Relaxed structures: P-3m1 ZrTe2(0001) on P-4m2 InGaP2(001) [zincblende (100)]

12 cells of ZrTe2(0001) on 10 of InGaP2(001), with [11-20] along [010]; the film is strained by −0.1% and −3.9% in the plane and +1.7% along its normal. The learned potential PET-MAD placed the film on the substrate, for up to three pairs of terminations. DFT then relaxed up to 6 Å on each side of the interface, with the rest of the substrate held and the rest of the film rigid, and the same atoms of each slab alone.

The interface (40 Ga, 40 In, 80 P, 48 Te and 24 Zr atoms), relaxed in r2SCAN+rVV10:
232
Lattice="0 7.9693 0 -19.9233 -3.9847 0 0 0 48" pbc="T T F"
In -15.944 0.008 6.924
In -7.975 0.008 6.924
In -0.005 0.008 6.924
In -11.959 3.993 6.924
In -3.99 3.993 6.924
P -15.942 -2.349 7.261
P -11.957 -1.621 7.26
P -11.957 1.636 7.261
P -3.988 1.636 7.261
P -15.942 2.363 7.26
P -7.972 2.363 7.26
P -0.003 2.363 7.26
P -7.972 5.621 7.261
P -0.003 5.621 7.261
P -3.988 6.348 7.26
Ga -17.935 -1.991 8.652
Ga -13.952 -1.991 8.651
Ga -9.966 -1.991 8.652
Ga -17.937 1.993 8.651
Ga -13.951 1.993 8.652
Ga -9.967 1.993 8.651
Ga -5.981 1.993 8.652
Ga -1.998 1.993 8.651
Ga -5.983 5.978 8.651
Ga -1.997 5.978 8.652
P -17.917 0 9.984
P -13.96 0 9.984
P -9.947 0 9.984
P -5.991 0 9.984
P -1.978 0 9.984
P -17.945 3.985 9.984
P -13.932 3.985 9.984
P -9.975 3.985 9.984
P -5.963 3.985 9.984
P -2.006 3.985 9.984
In -15.939 0 11.531
In -11.954 0 11.531
In -7.969 0 11.531
In -3.985 0 11.531
In 0 0 11.531
In -15.939 3.985 11.531
In -11.954 3.985 11.531
In -7.969 3.985 11.531
In -3.985 3.985 11.531
In 0 3.985 11.531
P -15.939 -1.992 13.079
P -11.954 -1.992 13.079
P -15.939 1.992 13.079
P -11.954 1.992 13.079
P -7.969 1.992 13.079
P -3.985 1.992 13.079
P 0 1.992 13.079
P -7.969 5.977 13.079
P -3.985 5.977 13.079
P 0 5.977 13.079
Ga -17.931 -1.992 14.385
Ga -13.946 -1.992 14.385
Ga -9.962 -1.992 14.385
Ga -17.931 1.992 14.385
Ga -13.946 1.992 14.385
Ga -9.962 1.992 14.385
Ga -5.977 1.992 14.385
Ga -1.992 1.992 14.385
Ga -5.977 5.977 14.385
Ga -1.992 5.977 14.385
P -17.931 0 15.692
P -13.946 0 15.692
P -9.962 0 15.692
P -5.977 0 15.692
P -1.992 0 15.692
P -17.931 3.985 15.692
P -13.946 3.985 15.692
P -9.962 3.985 15.692
P -5.977 3.985 15.692
P -1.992 3.985 15.692
In -15.939 0 17.24
In -11.954 0 17.24
In -7.969 0 17.24
In -3.985 0 17.24
In 0 0 17.24
In -15.939 3.985 17.24
In -11.954 3.985 17.24
In -7.969 3.985 17.24
In -3.985 3.985 17.24
In 0 3.985 17.24
P -15.939 -1.992 18.788
P -11.954 -1.992 18.788
P -15.939 1.992 18.788
P -11.954 1.992 18.788
P -7.969 1.992 18.788
P -3.985 1.992 18.788
P 0 1.992 18.788
P -7.969 5.977 18.788
P -3.985 5.977 18.788
P 0 5.977 18.788
Ga -17.931 -1.992 20.095
Ga -13.946 -1.992 20.095
Ga -9.962 -1.992 20.095
Ga -17.931 1.992 20.095
Ga -13.946 1.992 20.095
Ga -9.962 1.992 20.095
Ga -5.977 1.992 20.095
Ga -1.992 1.992 20.095
Ga -5.977 5.977 20.095
Ga -1.992 5.977 20.095
P -17.931 0 21.401
P -13.946 0 21.401
P -9.962 0 21.401
P -5.977 0 21.401
P -1.992 0 21.401
P -17.931 3.985 21.401
P -13.946 3.985 21.401
P -9.962 3.985 21.401
P -5.977 3.985 21.401
P -1.992 3.985 21.401
In -15.939 0 22.949
In -11.954 0 22.949
In -7.969 0 22.949
In -3.985 0 22.949
In 0 0 22.949
In -15.939 3.985 22.949
In -11.954 3.985 22.949
In -7.969 3.985 22.949
In -3.985 3.985 22.949
In 0 3.985 22.949
P -15.94 -1.998 24.508
P -11.953 -1.987 24.512
P -15.94 1.998 24.509
P -11.953 1.986 24.512
P -7.963 2.009 24.472
P -3.978 1.981 24.486
P -0.01 2.008 24.476
P -7.963 5.961 24.472
P -3.979 5.987 24.487
P -0.01 5.962 24.476
Ga -17.96 -1.987 25.812
Ga -17.961 1.99 25.812
Ga -9.932 1.991 25.816
Ga -5.983 1.992 25.802
Ga -1.982 1.991 25.82
Ga -9.931 5.98 25.817
Ga -5.983 5.975 25.803
Ga -1.982 5.976 25.821
Ga -13.948 -1.992 25.857
Ga -13.948 1.987 25.857
P -6.339 0 27.144
P -18.319 3.988 27.144
P -5.617 3.982 27.138
P -17.689 0.002 27.184
P -14.271 -0.003 27.243
P -9.573 0.002 27.152
P -1.639 -0.001 27.176
P -13.623 3.981 27.241
P -10.202 3.985 27.185
P -2.351 3.982 27.158
In -3.994 -0.003 27.687
In -11.91 -0.004 27.782
In -15.983 3.982 27.761
In -7.892 3.985 27.998
In -0.071 3.986 28.016
Te -7.432 1.968 30.523
Te -0.646 1.958 30.513
Te -4.033 3.951 30.509
Te -7.434 5.94 30.527
Te -0.647 5.951 30.517
Te -4.042 -0.034 30.635
Te -13.977 -2.018 30.732
Te -17.211 -0.034 30.701
Te -10.758 -0.034 30.722
Te -13.977 1.954 30.731
Te -17.213 3.951 30.712
Te -10.76 3.952 30.68
Zr -2.92 2.017 32.328
Zr -6.267 3.952 32.346
Zr -2.922 5.889 32.33
Zr -19.496 -0.032 32.4
Zr -6.351 -0.027 32.353
Zr -19.523 3.956 32.388
Zr -16.204 -2.011 32.541
Zr -16.204 1.946 32.542
Zr -9.645 2.003 32.452
Zr -9.646 5.904 32.456
Zr -12.956 -0.031 32.59
Zr -12.941 3.953 32.559
Te -1.891 -0.03 34.116
Te -5.193 1.951 34.114
Te -5.195 5.96 34.112
Te -18.52 -2.032 34.237
Te -8.514 -0.029 34.199
Te -18.521 1.974 34.235
Te -8.469 3.954 34.219
Te -1.867 3.954 34.175
Te -11.812 -2.024 34.335
Te -11.81 1.964 34.336
Te -15.175 -0.03 34.381
Te -15.168 3.954 34.361
Te -14.087 -2.019 37.44
Te -17.408 -0.027 37.44
Te -10.767 -0.027 37.44
Te -4.125 -0.027 37.44
Te -14.087 1.966 37.44
Te -7.446 1.966 37.44
Te -0.805 1.966 37.44
Te -17.408 3.958 37.44
Te -10.767 3.958 37.44
Te -4.125 3.958 37.44
Te -7.446 5.95 37.44
Te -0.805 5.95 37.44
Zr -16.321 -2.027 39.243
Zr -19.642 -0.034 39.243
Zr -13.001 -0.034 39.243
Zr -6.36 -0.034 39.243
Zr -16.321 1.958 39.243
Zr -9.68 1.958 39.243
Zr -3.039 1.958 39.243
Zr -19.642 3.95 39.243
Zr -13.001 3.95 39.243
Zr -6.36 3.95 39.243
Zr -9.68 5.943 39.243
Zr -3.039 5.943 39.243
Te -18.556 -2.019 41.05
Te -11.915 -2.019 41.05
Te -15.236 -0.026 41.05
Te -8.595 -0.026 41.05
Te -1.954 -0.026 41.05
Te -18.556 1.966 41.05
Te -11.915 1.966 41.05
Te -5.274 1.966 41.05
Te -15.236 3.958 41.05
Te -8.595 3.958 41.05
Te -1.954 3.958 41.05
Te -5.274 5.951 41.05

The strained slab of P-3m1 ZrTe2(0001) alone (48 Te and 24 Zr atoms), relaxed in r2SCAN+rVV10:
72
Lattice="0 7.9693 0 -19.9233 -3.9847 0 0 0 24" pbc="T T F"
Te -14.002 -2.022 6.756
Te -17.323 -0.03 6.756
Te -10.682 -0.03 6.757
Te -4.041 -0.03 6.758
Te -14.002 1.963 6.756
Te -7.361 1.963 6.757
Te -0.721 1.962 6.757
Te -17.323 3.954 6.756
Te -10.682 3.955 6.756
Te -4.041 3.954 6.756
Te -7.36 5.946 6.757
Te -0.72 5.946 6.757
Zr -16.241 -2.032 8.565
Zr -19.56 -0.04 8.567
Zr -12.92 -0.038 8.566
Zr -6.28 -0.039 8.565
Zr -16.241 1.953 8.565
Zr -9.599 1.954 8.566
Zr -2.959 1.953 8.566
Zr -19.562 3.945 8.565
Zr -12.921 3.947 8.566
Zr -6.278 3.946 8.567
Zr -9.6 5.939 8.566
Zr -2.959 5.937 8.566
Te -18.472 -2.018 10.37
Te -11.832 -2.017 10.369
Te -15.153 -0.025 10.368
Te -8.511 -0.025 10.37
Te -1.87 -0.026 10.369
Te -18.472 1.967 10.369
Te -11.832 1.968 10.369
Te -5.19 1.967 10.37
Te -15.152 3.96 10.369
Te -8.511 3.96 10.37
Te -1.87 3.96 10.369
Te -5.19 5.952 10.369
Te -14.078 -2.023 13.633
Te -17.399 -0.031 13.633
Te -10.758 -0.031 13.633
Te -4.117 -0.031 13.633
Te -14.078 1.962 13.633
Te -7.437 1.961 13.633
Te -0.796 1.962 13.633
Te -17.399 3.954 13.633
Te -10.758 3.954 13.633
Te -4.117 3.954 13.633
Te -7.437 5.946 13.633
Te -0.796 5.946 13.633
Zr -16.313 -2.031 15.436
Zr -19.633 -0.038 15.436
Zr -12.992 -0.039 15.436
Zr -6.351 -0.039 15.436
Zr -16.313 1.954 15.436
Zr -9.671 1.954 15.436
Zr -3.03 1.954 15.436
Zr -19.633 3.946 15.436
Zr -12.992 3.946 15.436
Zr -6.351 3.946 15.436
Zr -9.671 5.939 15.436
Zr -3.03 5.939 15.436
Te -18.547 -2.023 17.244
Te -11.906 -2.023 17.244
Te -15.227 -0.03 17.244
Te -8.586 -0.03 17.244
Te -1.945 -0.03 17.244
Te -18.547 1.962 17.244
Te -11.906 1.962 17.244
Te -5.265 1.962 17.244
Te -15.227 3.954 17.244
Te -8.586 3.954 17.244
Te -1.945 3.954 17.244
Te -5.265 5.947 17.244

The interface (40 Ga, 40 In, 80 P, 48 Te and 24 Zr atoms), relaxed in r2SCAN+rVV10:
232
Lattice="0 7.9693 0 -19.9233 -3.9847 0 0 0 48" pbc="T T F"
Ga -17.93 -1.993 6.883
Ga -9.961 -1.993 6.883
Ga -13.945 1.992 6.883
Ga -5.976 1.992 6.883
Ga -1.991 5.976 6.883
P -13.944 -0.193 6.97
P -5.975 -0.193 6.97
P -17.932 0.193 6.969
P -9.963 0.193 6.969
P -1.993 0.193 6.969
P -17.929 3.791 6.97
P -9.96 3.791 6.97
P -1.99 3.791 6.97
P -13.947 4.178 6.969
P -5.978 4.177 6.969
In -15.939 -0.002 8.608
In -11.955 -0.003 8.61
In -7.97 -0.002 8.608
In -3.985 -0.003 8.61
In -15.939 3.982 8.61
In -11.955 3.983 8.608
In -7.97 3.982 8.61
In -3.985 3.983 8.608
In -0.001 3.982 8.61
In -0.001 7.968 8.608
P -15.936 -1.994 10.169
P -11.956 -1.996 10.169
P -19.921 1.99 10.169
P -15.941 1.989 10.169
P -11.951 1.99 10.169
P -7.972 1.989 10.169
P -3.982 1.99 10.169
P -0.002 1.989 10.169
P -7.967 5.975 10.169
P -3.987 5.973 10.169
Ga -17.931 -1.992 11.465
Ga -13.946 -1.992 11.465
Ga -9.962 -1.992 11.465
Ga -17.931 1.992 11.465
Ga -13.946 1.992 11.465
Ga -9.962 1.992 11.465
Ga -5.977 1.992 11.465
Ga -1.992 1.992 11.465
Ga -5.977 5.977 11.465
Ga -1.992 5.977 11.465
P -17.931 0 12.772
P -13.946 0 12.772
P -9.962 0 12.772
P -5.977 0 12.772
P -1.992 0 12.772
P -17.931 3.985 12.772
P -13.946 3.985 12.772
P -9.962 3.985 12.772
P -5.977 3.985 12.772
P -1.992 3.985 12.772
In -15.939 0 14.32
In -11.954 0 14.32
In -7.969 0 14.32
In -3.985 0 14.32
In 0 0 14.32
In -15.939 3.985 14.32
In -11.954 3.985 14.32
In -7.969 3.985 14.32
In -3.985 3.985 14.32
In 0 3.985 14.32
P -15.939 -1.992 15.868
P -11.954 -1.992 15.868
P -15.939 1.992 15.868
P -11.954 1.992 15.868
P -7.969 1.992 15.868
P -3.985 1.992 15.868
P 0 1.992 15.868
P -7.969 5.977 15.868
P -3.985 5.977 15.868
P 0 5.977 15.868
Ga -17.931 -1.992 17.175
Ga -13.946 -1.992 17.175
Ga -9.962 -1.992 17.175
Ga -17.931 1.992 17.175
Ga -13.946 1.992 17.175
Ga -9.962 1.992 17.175
Ga -5.977 1.992 17.175
Ga -1.992 1.992 17.175
Ga -5.977 5.977 17.175
Ga -1.992 5.977 17.175
P -17.931 0 18.481
P -13.946 0 18.481
P -9.962 0 18.481
P -5.977 0 18.481
P -1.992 0 18.481
P -17.931 3.985 18.481
P -13.946 3.985 18.481
P -9.962 3.985 18.481
P -5.977 3.985 18.481
P -1.992 3.985 18.481
In -15.939 0 20.029
In -11.954 0 20.029
In -7.969 0 20.029
In -3.985 0 20.029
In 0 0 20.029
In -15.939 3.985 20.029
In -11.954 3.985 20.029
In -7.969 3.985 20.029
In -3.985 3.985 20.029
In 0 3.985 20.029
P -15.939 -1.992 21.578
P -11.954 -1.992 21.578
P -15.939 1.992 21.578
P -11.954 1.992 21.578
P -7.969 1.992 21.578
P -3.985 1.992 21.578
P 0 1.992 21.578
P -7.969 5.977 21.578
P -3.985 5.977 21.578
P 0 5.977 21.578
Ga -17.931 -1.992 22.884
Ga -13.946 -1.992 22.884
Ga -9.962 -1.992 22.884
Ga -17.931 1.992 22.884
Ga -13.946 1.992 22.884
Ga -9.962 1.992 22.884
Ga -5.977 1.992 22.884
Ga -1.992 1.992 22.884
Ga -5.977 5.977 22.884
Ga -1.992 5.977 22.884
P -17.935 0 24.166
P -13.95 0.003 24.187
P -9.994 -0.005 24.195
P -5.951 0.005 24.191
P -1.98 -0.001 24.191
P -17.933 3.98 24.167
P -13.949 3.982 24.188
P -9.99 3.99 24.195
P -5.948 3.979 24.191
P -1.981 3.988 24.19
In -19.905 -0.014 25.746
In -15.955 -0.014 25.73
In -7.972 -0.012 25.703
In -19.903 3.986 25.748
In -15.954 3.974 25.732
In -7.967 3.971 25.703
In -11.989 -0.012 25.782
In -3.954 0.035 25.771
In -11.984 4.018 25.781
In -3.952 3.968 25.771
P -16.214 -2.007 27.325
P -15.738 1.978 27.347
P -7.777 1.977 27.336
P -8.161 5.961 27.334
P -19.659 -1.999 27.352
P -11.823 -1.981 27.44
P -12.159 2.006 27.405
P -4.13 2.002 27.426
P -3.778 5.988 27.386
P -0.18 5.971 27.362
Ga -9.968 1.989 27.511
Ga -5.968 5.972 27.505
Ga -14.032 -1.98 27.72
Ga -17.92 1.95 27.741
Ga -1.925 2.008 27.736
Te -17.966 0.158 30.496
Te -17.965 4.13 30.498
Te -14.536 -1.834 30.647
Te -14.554 2.147 30.626
Te -1.435 6.13 30.614
Te -11.227 0.145 30.726
Te -1.458 2.146 30.656
Te -11.229 4.137 30.725
Te -4.727 0.15 30.752
Te -7.959 2.148 30.85
Te -4.727 4.131 30.753
Te -7.974 6.132 30.848
Zr -16.894 -1.846 32.315
Zr -16.839 2.152 32.337
Zr -0.276 0.113 32.365
Zr -0.281 4.18 32.364
Zr -13.508 0.182 32.461
Zr -13.505 4.116 32.461
Zr -3.614 6.128 32.532
Zr -10.225 -1.842 32.593
Zr -6.921 0.15 32.637
Zr -10.221 2.143 32.586
Zr -3.646 2.141 32.557
Zr -6.923 4.144 32.637
Te -19.106 -1.836 34.128
Te -15.832 0.138 34.155
Te -19.082 2.144 34.165
Te -15.83 4.154 34.16
Te -12.527 -1.838 34.307
Te -2.445 0.157 34.275
Te -12.504 2.147 34.327
Te -2.448 4.132 34.274
Te -9.172 0.15 34.412
Te -5.808 2.146 34.421
Te -9.171 4.139 34.412
Te -5.782 6.131 34.413
Te -14.716 -1.838 37.502
Te -18.037 0.154 37.502
Te -11.395 0.154 37.502
Te -4.754 0.154 37.502
Te -14.716 2.146 37.502
Te -8.075 2.146 37.502
Te -1.434 2.146 37.502
Te -18.037 4.139 37.502
Te -11.395 4.139 37.502
Te -4.754 4.139 37.502
Te -8.075 6.131 37.502
Te -1.434 6.131 37.502
Zr -16.95 -1.846 39.305
Zr -10.309 -1.846 39.305
Zr -13.63 0.146 39.305
Zr -6.989 0.146 39.305
Zr -0.347 0.146 39.305
Zr -16.95 2.139 39.305
Zr -10.309 2.139 39.305
Zr -3.668 2.139 39.305
Zr -13.63 4.131 39.305
Zr -6.989 4.131 39.305
Zr -0.347 4.131 39.305
Zr -3.668 6.123 39.305
Te -19.185 -1.838 41.113
Te -12.544 -1.838 41.113
Te -15.864 0.155 41.113
Te -9.223 0.155 41.113
Te -2.582 0.155 41.113
Te -19.185 2.147 41.113
Te -12.544 2.147 41.113
Te -5.903 2.147 41.113
Te -15.864 4.139 41.113
Te -9.223 4.139 41.113
Te -2.582 4.139 41.113
Te -5.903 6.132 41.113
